Relaxed structures: Si/Ge0.90625Sn0.09375 on Si0.9375Sn0.0625(001)

Each layer is strained to the substrate's lattice, and an alloy is one quasirandom cell.

Bulk Ge0.90625Sn0.09375, strained in its (001) plane (29 Ge and 3 Sn atoms), relaxed in r2SCAN+rVV10:
32
Lattice="7.7782 0 0 0 7.7782 0 0 0 11.833" pbc="T T T"
Ge 0.017 3.915 0.762
Ge 0.035 7.759 0.776
Ge 3.86 0.054 0.869
Ge 3.873 3.835 0.854
Ge 5.855 0.01 2.241
Ge 5.853 3.877 2.247
Ge 1.924 3.895 2.27
Ge 1.925 7.772 2.264
Ge 1.928 1.926 3.691
Ge 5.85 1.941 3.715
Ge 5.835 5.834 3.703
Ge 1.939 5.85 3.684
Ge 0.017 1.921 5.146
Ge 3.872 1.922 5.144
Ge 3.856 5.85 5.134
Ge 0.028 5.851 5.14
Ge 0.101 3.879 6.526
Ge 3.782 3.895 6.545
Ge 0.019 0.004 6.617
Ge 3.872 7.764 6.634
Sn 5.843 3.946 8.026
Ge 5.849 7.736 8.037
Ge 1.932 0.019 8.118
Ge 1.926 3.861 8.101
Ge 1.871 5.825 9.517
Ge 1.941 1.945 9.63
Ge 5.933 5.925 9.596
Sn 5.818 1.872 9.719
Sn 3.882 5.845 11.1
Ge 0.031 5.851 11.095
Ge 0.1 1.938 11.202
Ge 3.774 1.934 11.225

A superlattice of the two layers (45 Ge, 48 Si and 3 Sn atoms), relaxed in r2SCAN:
96
Lattice="7.7782 0 0 0 7.7782 0 0 0 33.8879" pbc="T T T"
Si 3.894 0.004 0.647
Si 3.897 3.886 0.654
Si 7.769 3.895 0.674
Si 7.772 7.773 0.667
Si 5.828 0.001 2.008
Si 1.949 3.891 2
Si 5.828 3.889 2.014
Si 1.948 7.776 1.997
Si 1.945 1.944 3.349
Si 5.831 1.943 3.36
Si 1.948 5.834 3.353
Si 5.828 5.835 3.359
Si 0.001 1.944 4.702
Si 3.886 1.944 4.706
Si 0 5.834 4.701
Si 3.887 5.834 4.709
Si 0 0 6.052
Si 3.887 0 6.056
Si 0 3.889 6.052
Si 3.887 3.888 6.056
Si 1.943 0 7.404
Si 5.834 0 7.403
Si 1.943 3.889 7.404
Si 5.834 3.888 7.403
Si 1.943 1.944 8.753
Si 5.834 1.944 8.754
Si 1.943 5.834 8.753
Si 5.833 5.833 8.753
Si 0 1.943 10.104
Si 3.887 1.943 10.102
Si 0 5.834 10.103
Si 3.887 5.834 10.102
Si 3.887 -0.001 11.454
Si 0.001 3.889 11.451
Si 3.887 3.888 11.45
Si 0.001 7.777 11.454
Si 1.944 3.888 12.804
Si 5.833 3.889 12.794
Si 1.944 7.777 12.807
Si 5.833 7.777 12.801
Si 5.833 1.948 14.145
Si 5.834 5.828 14.147
Si 1.944 1.945 14.159
Si 1.944 5.831 14.158
Si 3.897 1.948 15.496
Si 7.769 1.948 15.497
Si 3.895 5.828 15.496
Si 7.772 5.828 15.499
Ge 7.762 0.001 16.883
Ge 3.895 3.89 16.897
Ge 7.772 3.886 16.903
Ge 3.905 7.774 16.877
Ge 1.948 0.004 18.298
Ge 1.948 3.883 18.348
Ge 5.83 3.892 18.371
Ge 5.83 7.772 18.365
Ge 1.955 1.916 19.773
Ge 5.825 1.94 19.819
Ge 5.832 5.833 19.837
Ge 1.944 5.86 19.75
Ge 0.024 1.918 21.226
Ge 0.044 5.853 21.244
Ge 3.842 5.854 21.246
Ge 3.868 1.92 21.27
Ge 0.107 3.872 22.631
Ge 0.026 0.009 22.725
Ge 3.777 3.898 22.667
Ge 3.869 7.762 22.76
Sn 5.848 3.945 24.148
Ge 1.93 0.021 24.245
Ge 1.924 3.859 24.228
Ge 5.855 7.739 24.159
Ge 1.871 5.827 25.649
Ge 5.938 5.928 25.728
Ge 1.94 1.944 25.765
Sn 5.818 1.871 25.858
Sn 3.882 5.85 27.242
Ge 0.037 5.856 27.237
Ge 0.104 1.934 27.348
Ge 3.768 1.928 27.372
Ge 0.021 3.917 28.736
Ge 3.869 3.836 28.832
Ge 0.05 7.759 28.771
Ge 3.843 0.052 28.868
Ge 5.857 0.016 30.218
Ge 5.857 3.874 30.217
Ge 1.921 3.903 30.26
Ge 1.921 7.768 30.307
Ge 5.862 1.945 31.692
Ge 1.918 1.957 31.714
Ge 1.939 5.824 31.731
Ge 5.836 5.834 31.662
Ge 3.895 1.949 33.132
Ge 3.904 5.83 33.148
Ge 7.773 1.949 33.182
Ge 7.761 5.83 33.157
